Relaxed structures: LaAu2GaSi

One point defect at a time was put into LaAu2GaSi: Si vacancy; Ga-on-La antisite. The perfect cell has 40 atoms. Its lattice was held, and the atoms relaxed.

LaAu2GaSi (P4/nmm), relaxed in PBEsol:
{"group": "P4/nmm", "origin": 2, "cell": {"a": 4.329, "c": 10.498}, "sites": [["Au", "2a", 0.25, 0.75, 0], ["Au", "2c", 0.25, 0.25, 0.6379], ["Ga", "2b", 0.25, 0.75, 0.5], ["La", "2c", 0.25, 0.25, 0.243], ["Si", "2c", 0.25, 0.25, 0.8689]]}

LaAu2GaSi (P4/nmm), relaxed in r2SCAN+SOC:
{"group": "P4/nmm", "origin": 2, "cell": {"a": 4.366, "c": 10.51}, "sites": [["Au", "2a", 0.25, 0.75, 0], ["Au", "2c", 0.25, 0.25, 0.6371], ["Ga", "2b", 0.25, 0.75, 0.5], ["La", "2c", 0.25, 0.25, 0.2441], ["Si", "2c", 0.25, 0.25, 0.8694]]}

A neutral Si vacancy in LaAu2GaSi (P4/nmm), 40-atom cell, relaxed in r2SCAN:
{"group": "I4mm", "cell": {"a": 8.743, "c": 21.119}, "sites": [["Au", "2a", 0, 0, 0.3137], ["Au", "2a", 0, 0, 0.8192], ["Au", "4b", 0, 0.5, 0.3194], ["Au", "8c", 0.2496, 0.2496, 0.1812], ["Au", "8d", 0, 0.2441, 0.5024], ["Au", "8d", 0, 0.2514, 0.9992], ["Ga", "8d", 0, 0.2497, 0.7502], ["Ga", "8d", 0, 0.2542, 0.25], ["La", "2a", 0, 0, 0.1189], ["La", "2a", 0, 0, 0.6217], ["La", "4b", 0, 0.5, 0.1214], ["La", "8c", 0.2484, 0.2484, 0.3784], ["Si", "2a", 0, 0, 0.9346], ["Si", "4b", 0, 0.5, 0.4351], ["Si", "8c", 0.2493, 0.2493, 0.065]]}

A neutral Si vacancy in LaAu2GaSi (P4/nmm), 40-atom cell, relaxed in PBEsol:
{"group": "I4mm", "cell": {"a": 8.658, "c": 20.995}, "sites": [["Au", "2a", 0, 0, 0.3182], ["Au", "2a", 0, 0, 0.8193], ["Au", "4b", 0, 0.5, 0.3195], ["Au", "8c", 0.2492, 0.2492, 0.1809], ["Au", "8d", 0, 0.243, 0.5013], ["Au", "8d", 0, 0.2516, 0.9994], ["Ga", "8d", 0, 0.2498, 0.75], ["Ga", "8d", 0, 0.2514, 0.2505], ["La", "2a", 0, 0, 0.1189], ["La", "2a", 0, 0, 0.6217], ["La", "4b", 0, 0.5, 0.1211], ["La", "8c", 0.2489, 0.2489, 0.3783], ["Si", "2a", 0, 0, 0.9346], ["Si", "4b", 0, 0.5, 0.4352], ["Si", "8c", 0.2496, 0.2496, 0.065]]}

A neutral Si vacancy in LaAu2GaSi (P4/nmm), 40-atom cell, relaxed in r2SCAN+SOC:
{"group": "I4mm", "cell": {"a": 8.733, "c": 21.021}, "sites": [["Au", "2a", 0, 0, 0.3126], ["Au", "2a", 0, 0, 0.819], ["Au", "4b", 0, 0.5, 0.3197], ["Au", "8c", 0.2496, 0.2496, 0.1813], ["Au", "8d", 0, 0.2435, 0.5023], ["Au", "8d", 0, 0.2512, 0.9994], ["Ga", "8d", 0, 0.2501, 0.7503], ["Ga", "8d", 0, 0.255, 0.2499], ["La", "2a", 0, 0, 0.1195], ["La", "2a", 0, 0, 0.6222], ["La", "4b", 0, 0.5, 0.1215], ["La", "8c", 0.2481, 0.2481, 0.3782], ["Si", "2a", 0, 0, 0.9347], ["Si", "4b", 0, 0.5, 0.4356], ["Si", "8c", 0.2496, 0.2496, 0.0647]]}

A neutral Ga-on-La antisite in LaAu2GaSi (P4/nmm), 40-atom cell, relaxed in r2SCAN:
{"group": "I4mm", "cell": {"a": 8.743, "c": 21.119}, "sites": [["Au", "2a", 0, 0, 0.3203], ["Au", "2a", 0, 0, 0.8151], ["Au", "4b", 0, 0.5, 0.3206], ["Au", "8c", 0.2498, 0.2498, 0.681], ["Au", "8d", 0, 0.2462, 0.0001], ["Au", "8d", 0, 0.2504, 0.5], ["Ga", "2a", 0, 0, 0.1229], ["Ga", "8d", 0, 0.2479, 0.2496], ["Ga", "8d", 0, 0.2555, 0.7503], ["La", "2a", 0, 0, 0.6223], ["La", "4b", 0, 0.5, 0.1216], ["La", "8c", 0.2497, 0.2497, 0.3779], ["Si", "2a", 0, 0, 0.436], ["Si", "2a", 0, 0, 0.9321], ["Si", "4b", 0, 0.5, 0.4359], ["Si", "8c", 0.2497, 0.2497, 0.5649]]}

A neutral Ga-on-La antisite in LaAu2GaSi (P4/nmm), 40-atom cell, relaxed in PBEsol:
{"group": "I4mm", "cell": {"a": 8.658, "c": 20.995}, "sites": [["Au", "2a", 0, 0, 0.3208], ["Au", "2a", 0, 0, 0.8156], ["Au", "4b", 0, 0.5, 0.3206], ["Au", "8c", 0.25, 0.25, 0.6807], ["Au", "8d", 0, 0.247, 0.9999], ["Au", "8d", 0, 0.2506, 0.5002], ["Ga", "2a", 0, 0, 0.1231], ["Ga", "8d", 0, 0.2479, 0.2498], ["Ga", "8d", 0, 0.2548, 0.7501], ["La", "2a", 0, 0, 0.6225], ["La", "4b", 0, 0.5, 0.1218], ["La", "8c", 0.2497, 0.2497, 0.3779], ["Si", "2a", 0, 0, 0.436], ["Si", "2a", 0, 0, 0.9321], ["Si", "4b", 0, 0.5, 0.4356], ["Si", "8c", 0.2499, 0.2499, 0.065]]}

A neutral Ga-on-La antisite in LaAu2GaSi (P4/nmm), 40-atom cell, relaxed in r2SCAN+SOC:
{"group": "I4mm", "cell": {"a": 8.733, "c": 21.021}, "sites": [["Au", "2a", 0, 0, 0.3201], ["Au", "2a", 0, 0, 0.815], ["Au", "4b", 0, 0.5, 0.3206], ["Au", "8c", 0.2496, 0.2496, 0.6812], ["Au", "8d", 0, 0.2461, 0], ["Au", "8d", 0, 0.2505, 0.5001], ["Ga", "2a", 0, 0, 0.123], ["Ga", "8d", 0, 0.248, 0.2495], ["Ga", "8d", 0, 0.2555, 0.7504], ["La", "2a", 0, 0, 0.6226], ["La", "4b", 0, 0.5, 0.1219], ["La", "8c", 0.2496, 0.2496, 0.3775], ["Si", "2a", 0, 0, 0.436], ["Si", "2a", 0, 0, 0.9321], ["Si", "4b", 0, 0.5, 0.4361], ["Si", "8c", 0.2499, 0.2499, 0.5649]]}
